Relaxed structures from a DFT study of atomic Cl adsorbed on Ge(100)-(2×1), with one OH and one H on each dimer, and every OH on the same side of the row

They can include metastable forms and reference structures, such as a clean host or a free molecule. Learned potentials proposed many of the starting structures, and made any amorphous part.

A slab (ClGe56H24O4, net moment 1 μB), relaxed in r2SCAN+rVV10 with the first 32 atoms held:
85
Lattice="11.3135 0 0 0 11.3135 0 0 0 28" pbc="T T F"
H 3.679 0.85 5.012
H 9.329 0.845 5
H 4.81 1.982 5.005
H 10.466 1.981 5.005
H 0.845 3.673 5
H 6.507 3.678 5.011
H 1.98 4.81 5.005
H 7.639 4.811 5.005
H 3.673 6.502 5
H 9.335 6.507 5.012
H 4.809 7.638 5.005
H 10.467 7.639 5.005
H 0.85 9.335 5.012
H 6.502 9.33 5
H 1.982 10.467 5.005
H 7.637 10.466 5.005
Ge 2.828 0 5.94
Ge 8.485 0 5.94
Ge 0 2.828 5.94
Ge 5.657 2.828 5.94
Ge 2.828 5.657 5.94
Ge 8.485 5.657 5.94
Ge 0 8.485 5.94
Ge 5.657 8.485 5.94
Ge 1.414 1.414 7.354
Ge 7.071 1.414 7.354
Ge 4.243 4.243 7.354
Ge 9.899 4.243 7.354
Ge 1.414 7.071 7.354
Ge 7.071 7.071 7.354
Ge 4.243 9.899 7.354
Ge 9.899 9.899 7.354
Ge 11.303 0.021 8.763
Ge 2.804 2.849 8.763
Ge 8.513 2.812 8.767
Ge 0.013 5.628 8.754
Ge 5.635 5.679 8.762
Ge 2.85 8.478 8.763
Ge 8.459 8.505 8.761
Ge 5.664 11.287 8.757
Ge 4.218 1.391 10.093
Ge 7.073 4.253 10.097
Ge 9.891 7.059 10.08
Ge 1.437 9.924 10.111
Ge 1.41 4.246 10.248
Ge 4.249 7.082 10.247
Ge 7.055 9.897 10.245
Ge 9.928 1.425 10.251
Ge 5.661 2.782 11.429
Ge 0.034 8.45 11.411
Ge 2.815 0.033 11.543
Ge 8.474 5.67 11.484
Ge 8.495 0.001 11.658
Ge 0.016 2.848 11.746
Ge 2.822 5.659 11.694
Ge 5.642 8.493 11.731
Ge 4.308 4.132 12.918
Ge 9.99 9.812 12.881
Ge 7.044 1.494 12.976
Ge 9.822 4.333 13.028
Ge 1.359 7.156 13.013
Ge 1.47 1.371 13.139
Ge 7.112 6.999 13.05
Ge 4.162 9.976 13.065
Ge 6.144 5.069 14.247
Ge 9.058 7.991 14.205
Ge 5.312 0.439 14.308
Ge 7.971 3.345 14.275
Ge 10.808 6.19 14.271
Ge 2.289 9.007 14.322
Ge 0.449 10.729 14.299
Ge 3.362 1.969 14.707
H 5.793 0.003 15.698
H 8.327 2.939 15.712
H 11.164 5.844 15.725
H 2.647 8.58 15.75
O 3.474 3.451 15.754
O 8.816 8.786 15.812
O 5.611 5.504 15.893
O 11.006 11.005 15.891
H 10.257 10.397 16
H 4.865 4.915 16.097
Cl 2.646 0.662 16.421
H 8.442 8.202 16.48
H 3.123 3.203 16.621

A slab (ClGe56H24O4, net moment 1 μB), relaxed in r2SCAN+rVV10 with the first 32 atoms held:
85
Lattice="11.3135 0 0 0 11.3135 0 0 0 28" pbc="T T F"
H 3.679 0.85 5.012
H 9.329 0.845 5
H 4.81 1.982 5.005
H 10.466 1.981 5.005
H 0.845 3.673 5
H 6.507 3.678 5.011
H 1.98 4.81 5.005
H 7.639 4.811 5.005
H 3.673 6.502 5
H 9.335 6.507 5.012
H 4.809 7.638 5.005
H 10.467 7.639 5.005
H 0.85 9.335 5.012
H 6.502 9.33 5
H 1.982 10.467 5.005
H 7.637 10.466 5.005
Ge 2.828 0 5.94
Ge 8.485 0 5.94
Ge 0 2.828 5.94
Ge 5.657 2.828 5.94
Ge 2.828 5.657 5.94
Ge 8.485 5.657 5.94
Ge 0 8.485 5.94
Ge 5.657 8.485 5.94
Ge 1.414 1.414 7.354
Ge 7.071 1.414 7.354
Ge 4.243 4.243 7.354
Ge 9.899 4.243 7.354
Ge 1.414 7.071 7.354
Ge 7.071 7.071 7.354
Ge 4.243 9.899 7.354
Ge 9.899 9.899 7.354
Ge 11.292 0.019 8.763
Ge 2.81 2.848 8.763
Ge 8.501 2.811 8.765
Ge 0.022 5.635 8.763
Ge 5.641 5.672 8.767
Ge 2.857 8.456 8.758
Ge 8.469 8.501 8.764
Ge 5.681 11.29 8.761
Ge 4.247 1.414 10.1
Ge 7.076 4.253 10.124
Ge 9.891 7.061 10.113
Ge 1.424 9.897 10.09
Ge 9.888 1.411 10.253
Ge 1.421 4.248 10.258
Ge 4.257 7.074 10.261
Ge 7.063 9.884 10.255
Ge 5.657 2.825 11.484
Ge 8.451 5.696 11.508
Ge 0.017 8.477 11.459
Ge 2.867 11.276 11.457
Ge 11.305 2.833 11.702
Ge 2.849 5.657 11.731
Ge 8.473 11.299 11.721
Ge 5.664 8.479 11.75
Ge 1.497 1.331 12.942
Ge 6.986 1.469 13.032
Ge 4.326 4.173 13.047
Ge 9.818 4.325 13.013
Ge 1.357 7.149 13.021
Ge 9.973 9.813 12.996
Ge 4.188 9.96 13.083
Ge 7.105 7.042 13.164
Ge 0.556 10.786 14.231
Ge 5.131 0.522 14.33
Ge 3.34 2.28 14.266
Ge 8.007 3.291 14.299
Ge 6.249 5.055 14.349
Ge 10.846 6.143 14.297
Ge 9.096 7.92 14.321
Ge 2.312 8.998 14.314
Cl 5.778 8.409 15.32
H 8.405 2.902 15.726
H 11.239 5.755 15.727
O 0.188 0.163 15.849
H 5.504 0.194 15.776
H 2.625 8.635 15.767
O 2.767 2.784 15.88
O 8.844 8.42 16.007
O 5.892 5.364 16.052
H 7.885 8.556 16.134
H 2.124 2.154 16.231
H 5.694 6.314 16.153
H 11.012 10.861 16.407

A slab (ClGe56H24O4, net moment 1 μB), relaxed in r2SCAN+rVV10 with the first 32 atoms held:
85
Lattice="11.3135 0 0 0 11.3135 0 0 0 28" pbc="T T F"
H 3.679 0.85 5.012
H 9.329 0.845 5
H 4.81 1.982 5.005
H 10.466 1.981 5.005
H 0.845 3.673 5
H 6.507 3.678 5.011
H 1.98 4.81 5.005
H 7.639 4.811 5.005
H 3.673 6.502 5
H 9.335 6.507 5.012
H 4.809 7.638 5.005
H 10.467 7.639 5.005
H 0.85 9.335 5.012
H 6.502 9.33 5
H 1.982 10.467 5.005
H 7.637 10.466 5.005
Ge 2.828 0 5.94
Ge 8.485 0 5.94
Ge 0 2.828 5.94
Ge 5.657 2.828 5.94
Ge 2.828 5.657 5.94
Ge 8.485 5.657 5.94
Ge 0 8.485 5.94
Ge 5.657 8.485 5.94
Ge 1.414 1.414 7.354
Ge 7.071 1.414 7.354
Ge 4.243 4.243 7.354
Ge 9.899 4.243 7.354
Ge 1.414 7.071 7.354
Ge 7.071 7.071 7.354
Ge 4.243 9.899 7.354
Ge 9.899 9.899 7.354
Ge 11.289 0.02 8.762
Ge 2.819 2.847 8.766
Ge 8.503 2.8 8.752
Ge 0.032 5.628 8.764
Ge 5.633 5.679 8.762
Ge 2.843 8.464 8.754
Ge 8.461 8.508 8.762
Ge 5.666 11.309 8.771
Ge 4.247 1.434 10.134
Ge 7.059 4.221 10.076
Ge 9.903 7.071 10.08
Ge 1.413 9.898 10.086
Ge 9.893 1.415 10.248
Ge 4.238 7.082 10.244
Ge 7.069 9.91 10.246
Ge 1.445 4.244 10.26
Ge 8.49 5.612 11.422
Ge 5.666 2.862 11.523
Ge 0.003 8.475 11.453
Ge 2.828 11.298 11.464
Ge 8.471 0.007 11.716
Ge 0.016 2.822 11.685
Ge 2.849 5.681 11.737
Ge 5.644 8.489 11.704
Ge 7.128 6.949 12.918
Ge 1.464 1.321 12.988
Ge 9.87 4.327 12.973
Ge 1.343 7.16 13.024
Ge 9.95 9.806 12.982
Ge 4.174 9.983 13.032
Ge 7.001 1.494 13.061
Ge 4.331 4.214 13.095
Ge 8.977 7.906 14.214
Ge 5.127 0.529 14.317
Ge 3.308 2.275 14.27
Ge 8.141 3.274 14.308
Ge 10.799 6.177 14.268
Ge 2.308 9.014 14.289
Ge 0.503 10.768 14.263
Ge 6.223 4.861 14.656
H 8.613 2.847 15.702
H 11.15 5.778 15.707
H 2.671 8.633 15.732
H 5.487 0.128 15.753
O 2.568 2.651 15.844
O 6.332 6.305 15.755
O 8.483 8.421 15.852
O 0.008 11.291 15.898
H 7.746 7.846 16.113
H 10.675 10.683 16.278
H 3.248 2.997 16.439
Cl 5.536 3.54 16.467
H 6.014 6.023 16.624

A slab (ClGe56H24O4, net moment 1 μB), relaxed in r2SCAN+rVV10 with the first 32 atoms held:
85
Lattice="11.3135 0 0 0 11.3135 0 0 0 28" pbc="T T F"
H 3.679 0.85 5.012
H 9.329 0.845 5
H 4.81 1.982 5.005
H 10.466 1.981 5.005
H 0.845 3.673 5
H 6.507 3.678 5.011
H 1.98 4.81 5.005
H 7.639 4.811 5.005
H 3.673 6.502 5
H 9.335 6.507 5.012
H 4.809 7.638 5.005
H 10.467 7.639 5.005
H 0.85 9.335 5.012
H 6.502 9.33 5
H 1.982 10.467 5.005
H 7.637 10.466 5.005
Ge 2.828 0 5.94
Ge 8.485 0 5.94
Ge 0 2.828 5.94
Ge 5.657 2.828 5.94
Ge 2.828 5.657 5.94
Ge 8.485 5.657 5.94
Ge 0 8.485 5.94
Ge 5.657 8.485 5.94
Ge 1.414 1.414 7.354
Ge 7.071 1.414 7.354
Ge 4.243 4.243 7.354
Ge 9.899 4.243 7.354
Ge 1.414 7.071 7.354
Ge 7.071 7.071 7.354
Ge 4.243 9.899 7.354
Ge 9.899 9.899 7.354
Ge 11.289 0.02 8.76
Ge 8.5 2.802 8.76
Ge 2.81 2.852 8.76
Ge 0.023 5.644 8.761
Ge 5.634 5.678 8.761
Ge 2.842 8.461 8.759
Ge 8.466 8.505 8.762
Ge 5.686 11.299 8.76
Ge 4.256 1.423 10.09
Ge 7.065 4.235 10.091
Ge 9.914 7.085 10.101
Ge 1.402 9.891 10.09
Ge 1.416 4.249 10.245
Ge 4.234 7.067 10.248
Ge 9.888 1.404 10.251
Ge 7.078 9.904 10.25
Ge 8.501 5.636 11.437
Ge 2.855 11.289 11.419
Ge 5.646 2.855 11.493
Ge 11.301 8.508 11.5
Ge 11.311 2.824 11.68
Ge 2.819 5.662 11.717
Ge 5.652 8.49 11.683
Ge 8.488 11.306 11.735
Ge 1.498 1.323 12.92
Ge 7.157 7.003 12.939
Ge 6.988 1.477 13.024
Ge 9.841 4.296 13.012
Ge 1.337 7.149 13.02
Ge 4.174 9.965 12.999
Ge 4.284 4.186 13.064
Ge 9.96 9.838 13.096
Ge 3.321 2.264 14.24
Ge 6.216 5.169 14.231
Ge 5.116 0.511 14.269
Ge 7.97 3.343 14.282
Ge 10.801 6.159 14.274
Ge 8.996 7.908 14.271
Ge 2.331 8.995 14.274
Ge 0.597 10.805 14.253
H 5.452 0.14 15.718
H 11.166 5.777 15.716
H 2.708 8.646 15.72
O 0.449 0.164 15.915
O 2.806 2.713 15.899
O 5.962 5.897 15.863
O 8.464 8.286 15.943
H 8.483 1.312 15.954
H 2.134 2.092 16.212
H 7.746 7.693 16.201
H 10.884 0.011 16.29
Cl 8.505 0.05 16.261
H 5.496 5.308 16.466
